Relaxed structures: P63/mmc TaS2(0001) on Cmcm NiB(010)

7 cells of TaS2(0001) on 8 of NiB(010), with [1-100] along [100]; the film is strained by +1.8% and +1.1% in the plane and −1.2% along its normal. The learned potential PET-MAD placed the film on the substrate, for up to three pairs of terminations. DFT then relaxed up to 6 Å on each side of the interface, with the rest of the substrate held and the rest of the film rigid, and the same atoms of each slab alone.

The interface (48 B, 48 Ni, 28 S and 14 Ta atoms), relaxed in r2SCAN+rVV10:
138
Lattice="-5.8159 0 0 -2.9079 -11.836 0 0 0 33.6" pbc="T T F"
Ni -5.814 -11.095 6.537
Ni -2.906 -11.095 6.537
Ni -5.814 -8.136 6.537
Ni -2.906 -8.136 6.537
Ni -5.814 -5.177 6.537
Ni -2.906 -5.177 6.537
Ni -5.814 -2.218 6.537
Ni -2.906 -2.218 6.537
B -7.269 -9.616 6.947
B -4.362 -9.616 6.947
B -7.269 -6.657 6.947
B -4.362 -6.657 6.947
B -4.362 -3.698 6.947
B -1.454 -3.698 6.947
B -4.361 -0.739 6.947
B -1.454 -0.739 6.947
B -7.269 -11.095 7.976
B -4.361 -11.095 7.976
B -7.269 -8.136 7.976
B -4.361 -8.136 7.976
B -4.361 -5.177 7.976
B -1.453 -5.177 7.976
B -4.361 -2.218 7.976
B -1.453 -2.218 7.976
Ni -5.817 -9.616 8.584
Ni -2.91 -9.616 8.584
Ni -5.818 -6.657 8.584
Ni -2.91 -6.657 8.584
Ni -5.817 -3.698 8.584
Ni -2.91 -3.698 8.584
Ni -5.818 -0.739 8.584
Ni -2.91 -0.739 8.584
Ni -7.272 -11.096 10.072
Ni -4.364 -11.096 10.072
Ni -7.272 -8.137 10.072
Ni -4.364 -8.137 10.072
Ni -4.364 -5.178 10.072
Ni -1.456 -5.178 10.072
Ni -4.364 -2.219 10.072
Ni -1.456 -2.219 10.072
B -5.816 -9.617 10.634
B -2.908 -9.617 10.634
B -5.816 -6.658 10.634
B -2.908 -6.658 10.634
B -5.816 -3.699 10.634
B -2.908 -3.699 10.634
B -5.816 -0.74 10.634
B -2.908 -0.74 10.634
B -5.817 -11.092 11.641
B -2.91 -11.098 11.637
B -5.817 -8.136 11.637
B -2.91 -8.142 11.641
B -5.816 -5.18 11.627
B -2.911 -5.182 11.635
B -5.817 -2.218 11.626
B -2.911 -2.216 11.635
Ni -7.271 -9.613 12.214
Ni -4.363 -9.621 12.215
Ni -7.276 -6.665 12.209
Ni -4.359 -6.671 12.211
Ni -4.36 -3.699 12.207
Ni -1.46 -3.7 12.203
Ni -4.359 -0.726 12.211
Ni -1.46 -0.733 12.21
Ni -5.818 -11.085 13.718
Ni -2.908 -11.098 13.71
Ni -5.817 -8.136 13.711
Ni -2.909 -8.149 13.718
Ni -5.817 -5.19 13.669
Ni -2.915 -5.185 13.7
Ni -5.816 -2.209 13.668
Ni -2.915 -2.213 13.7
B -7.273 -9.615 14.335
B -4.365 -9.621 14.336
B -7.269 -6.658 14.31
B -4.372 -6.661 14.329
B -4.364 -3.7 14.304
B -1.461 -3.699 14.274
B -4.372 -0.739 14.329
B -1.453 -0.741 14.309
B -4.337 -5.175 15.247
B -1.491 -5.171 15.238
B -4.337 -2.224 15.248
B -1.491 -2.228 15.237
B -7.263 -11.102 15.27
B -4.367 -11.111 15.268
B -7.275 -8.125 15.269
B -4.356 -8.134 15.268
Ni -5.841 -3.697 15.736
Ni -2.903 -6.751 15.837
Ni -5.837 -6.445 15.846
Ni -2.896 -3.701 15.814
Ni -5.837 -0.953 15.846
Ni -2.903 -0.653 15.837
Ni -2.913 -9.79 15.856
Ni -5.823 -9.449 15.855
S -2.91 -10.377 18.039
S -5.817 -8.871 18.04
S -2.906 -7.052 18.044
S -5.836 -5.488 17.969
S -2.896 -3.708 18.019
S -5.837 -1.928 17.967
S -2.905 -0.361 18.044
Ta -4.881 -3.707 19.502
Ta -4.827 -10.493 19.601
Ta -7.734 -8.757 19.602
Ta -4.856 -7.111 19.572
Ta -1.903 -5.388 19.567
Ta -1.903 -2.027 19.566
Ta -4.856 -0.303 19.571
S -2.939 -3.706 21.029
S -5.781 -2.023 21.05
S -2.882 -10.454 21.091
S -5.789 -8.794 21.092
S -2.906 -7.057 21.071
S -5.78 -5.388 21.051
S -2.907 -0.356 21.07
S -6.766 -10.472 23.989
S -3.858 -8.781 23.989
S -6.766 -7.09 23.989
S -3.858 -5.399 23.989
S -0.95 -3.708 23.989
S -3.858 -2.018 23.989
S -0.95 -0.327 23.989
Ta -4.826 -10.474 25.518
Ta -7.734 -8.784 25.518
Ta -4.826 -7.093 25.518
Ta -1.919 -5.402 25.518
Ta -4.826 -3.711 25.518
Ta -1.919 -2.02 25.518
Ta -4.826 -0.329 25.518
S -6.769 -10.473 27.064
S -3.861 -8.782 27.064
S -6.769 -7.091 27.064
S -3.861 -5.4 27.064
S -0.953 -3.709 27.064
S -3.861 -2.018 27.064
S -0.953 -0.328 27.064

The strained slab of P63/mmc TaS2(0001) alone (28 S and 14 Ta atoms), relaxed in r2SCAN+rVV10:
42
Lattice="-5.8159 0 0 -2.9079 -11.836 0 0 0 22.4" pbc="T T F"
S -2.924 -10.495 6.633
S -5.832 -8.803 6.633
S -2.924 -7.113 6.633
S -5.832 -5.422 6.634
S -2.924 -3.731 6.633
S -5.832 -2.04 6.634
S -2.924 -0.349 6.633
Ta -4.864 -10.494 8.177
Ta -7.771 -8.803 8.177
Ta -4.864 -7.111 8.177
Ta -1.957 -5.422 8.177
Ta -4.861 -3.73 8.177
Ta -1.958 -2.039 8.177
Ta -4.863 -0.35 8.177
S -2.926 -10.495 9.713
S -5.834 -8.803 9.713
S -2.925 -7.113 9.713
S -5.834 -5.422 9.713
S -2.926 -3.731 9.714
S -5.835 -2.04 9.713
S -2.926 -0.349 9.714
S -6.794 -10.468 12.686
S -3.886 -8.777 12.686
S -6.794 -7.087 12.686
S -3.887 -5.396 12.686
S -0.979 -3.705 12.686
S -3.887 -2.014 12.686
S -0.979 -0.323 12.686
Ta -4.855 -10.471 14.215
Ta -7.763 -8.78 14.215
Ta -4.855 -7.089 14.215
Ta -1.947 -5.398 14.215
Ta -4.855 -3.707 14.215
Ta -1.947 -2.017 14.215
Ta -4.855 -0.326 14.215
S -6.797 -10.469 15.761
S -3.889 -8.778 15.761
S -6.797 -7.087 15.761
S -3.889 -5.397 15.761
S -0.981 -3.706 15.761
S -3.889 -2.015 15.761
S -0.981 -0.324 15.761
